Relaxed structures: P63/mmc Mg(0001) on Pm-3m Ni3Si(111)

9 cells of Mg(0001) on 4 of Ni3Si(111), with [1-210] along [10-1]; the film is strained by +3.8% and +3.8% in the plane and −1.7% along its normal. The learned potential PET-MAD placed the film on the substrate, for up to three pairs of terminations. DFT then relaxed up to 6 Å on each side of the interface, with the rest of the substrate held and the rest of the film rigid, and the same atoms of each slab alone.

The interface (Mg45Ni72Si24), relaxed in r2SCAN+rVV10:
141
Lattice="9.7804 0 0 -4.8902 8.4701 0 0 0 35.84" pbc="T T F"
Ni 0.002 1.432 6.74
Si 2.444 1.417 6.75
Ni 4.892 1.432 6.74
Si 7.334 1.417 6.75
Ni -1.203 3.525 6.746
Ni 1.215 3.525 6.739
Ni 3.687 3.525 6.746
Ni 6.105 3.525 6.739
Ni -2.443 5.667 6.74
Si -0.001 5.652 6.75
Ni 2.447 5.667 6.74
Si 4.889 5.652 6.75
Ni -3.648 7.76 6.746
Ni -1.23 7.761 6.739
Ni 1.242 7.76 6.746
Ni 3.66 7.761 6.739
Ni 1.216 0.71 8.724
Ni 3.663 0.707 8.719
Ni 6.106 0.71 8.724
Ni 8.553 0.707 8.719
Si 0.004 2.826 8.686
Ni 2.444 2.828 8.723
Si 4.894 2.826 8.686
Ni 7.334 2.828 8.723
Ni -1.229 4.945 8.724
Ni 1.218 4.942 8.719
Ni 3.661 4.945 8.724
Ni 6.108 4.942 8.719
Si -2.441 7.061 8.686
Ni -0.001 7.063 8.723
Si 2.449 7.061 8.686
Ni 4.889 7.063 8.723
Si 0.001 0.002 10.705
Ni 2.443 -0.001 10.695
Si 4.891 0.002 10.705
Ni 7.333 -0.001 10.695
Ni -1.222 2.117 10.695
Ni 1.22 2.121 10.697
Ni 3.668 2.117 10.695
Ni 6.111 2.121 10.697
Si -2.444 4.237 10.705
Ni -0.002 4.234 10.695
Si 2.446 4.237 10.705
Ni 4.888 4.234 10.695
Ni -3.667 6.352 10.695
Ni -1.225 6.356 10.697
Ni 1.223 6.352 10.695
Ni 3.666 6.356 10.697
Si 7.337 1.413 12.619
Ni 0.017 1.422 12.688
Si 2.44 1.417 12.667
Ni 4.864 1.422 12.68
Ni 1.224 3.531 12.726
Ni 3.66 3.538 12.723
Ni 6.095 3.545 12.68
Ni -1.207 3.551 12.681
Si 0 5.646 12.667
Ni 2.439 5.646 12.726
Ni -2.45 5.662 12.72
Si 4.885 5.65 12.668
Ni 1.216 7.747 12.676
Ni 3.672 7.742 12.69
Ni -3.663 7.765 12.724
Ni -1.234 7.76 12.714
Ni 6.12 0.712 14.576
Ni 8.551 0.709 14.595
Ni 7.342 2.815 14.582
Ni 1.233 0.724 14.71
Ni 3.645 0.709 14.688
Si 0.012 2.839 14.728
Ni 2.447 2.815 14.744
Si 4.865 2.836 14.697
Ni 1.206 4.939 14.745
Ni 6.09 4.947 14.691
Ni -1.214 4.957 14.699
Ni 3.669 4.957 14.741
Ni 0.004 7.038 14.685
Si 2.443 7.041 14.718
Ni 4.897 7.044 14.714
Si -2.452 7.062 14.819
Si 4.933 0.026 16.499
Si 9.733 0.033 16.538
Ni 6.118 2.116 16.536
Si 7.323 4.185 16.512
Ni 7.32 0.023 16.564
Ni 8.532 2.112 16.576
Si 2.445 4.238 16.654
Ni 2.432 0.019 16.821
Ni 1.188 2.119 16.807
Ni 3.708 2.084 16.785
Ni -0.061 4.231 16.814
Ni 4.907 4.205 16.782
Ni 6.111 6.321 16.831
Ni -1.206 6.377 16.802
Ni 1.224 6.394 16.794
Ni 3.67 6.401 16.805
Mg -0.615 2.413 18.925
Mg 5.65 2.417 18.91
Mg 2.526 7.845 18.92
Mg 2.511 2.273 18.997
Mg 0.857 5.187 19
Mg 4.226 5.21 18.995
Mg -2.337 5.279 18.979
Mg -3.905 7.926 18.986
Mg -0.841 7.943 18.978
Mg 7.411 1.402 21.419
Mg 0.878 1.397 21.517
Mg 4.164 1.393 21.516
Mg -0.737 4.222 21.529
Mg 2.522 4.229 21.5
Mg 5.803 4.221 21.513
Mg 0.89 7.054 21.525
Mg 4.147 7.064 21.518
Mg -2.364 7.046 21.57
Mg -0.731 2.34 24.049
Mg 2.529 2.34 24.049
Mg 5.789 2.34 24.049
Mg -2.361 5.164 24.049
Mg 0.899 5.164 24.049
Mg 4.159 5.164 24.049
Mg -3.992 7.987 24.049
Mg -0.731 7.987 24.049
Mg 2.529 7.987 24.049
Mg 0.904 1.397 26.619
Mg 4.164 1.397 26.619
Mg 7.424 1.397 26.619
Mg -0.726 4.221 26.619
Mg 2.534 4.221 26.619
Mg 5.794 4.221 26.619
Mg -2.356 7.044 26.619
Mg 0.904 7.044 26.619
Mg 4.164 7.044 26.619
Mg -0.73 2.341 29.19
Mg 2.53 2.341 29.19
Mg 5.791 2.341 29.19
Mg -2.36 5.164 29.19
Mg 0.9 5.164 29.19
Mg 4.161 5.164 29.19
Mg -3.99 7.987 29.19
Mg -0.73 7.987 29.19
Mg 2.53 7.987 29.19

The strained slab of P63/mmc Mg(0001) alone (Mg45), relaxed in r2SCAN+rVV10:
45
Lattice="9.7804 0 0 -4.8902 8.4701 0 0 0 24" pbc="T T F"
Mg -0.72 2.332 6.877
Mg 2.54 2.332 6.878
Mg 5.8 2.333 6.877
Mg -2.346 5.156 6.878
Mg 0.909 5.155 6.877
Mg 4.17 5.155 6.877
Mg -3.98 7.979 6.877
Mg -0.719 7.979 6.877
Mg 2.54 7.979 6.877
Mg 0.913 1.389 9.438
Mg 4.173 1.392 9.438
Mg 7.433 1.393 9.438
Mg -0.719 4.217 9.439
Mg 2.54 4.213 9.439
Mg 5.802 4.215 9.439
Mg -2.35 7.038 9.439
Mg 0.911 7.037 9.439
Mg 4.171 7.038 9.438
Mg -0.718 2.334 11.983
Mg 2.542 2.334 11.983
Mg 5.803 2.334 11.983
Mg -2.348 5.157 11.983
Mg 0.912 5.157 11.983
Mg 4.173 5.157 11.983
Mg -3.978 7.981 11.983
Mg -0.718 7.981 11.983
Mg 2.542 7.981 11.983
Mg 0.918 1.391 14.553
Mg 4.178 1.391 14.553
Mg 7.438 1.391 14.553
Mg -0.713 4.214 14.553
Mg 2.548 4.214 14.553
Mg 5.808 4.214 14.553
Mg -2.343 7.038 14.553
Mg 0.917 7.038 14.553
Mg 4.178 7.038 14.553
Mg -0.716 2.334 17.123
Mg 2.544 2.334 17.123
Mg 5.804 2.334 17.123
Mg -2.346 5.158 17.123
Mg 0.914 5.158 17.123
Mg 4.174 5.158 17.123
Mg -3.976 7.981 17.123
Mg -0.716 7.981 17.123
Mg 2.544 7.981 17.123
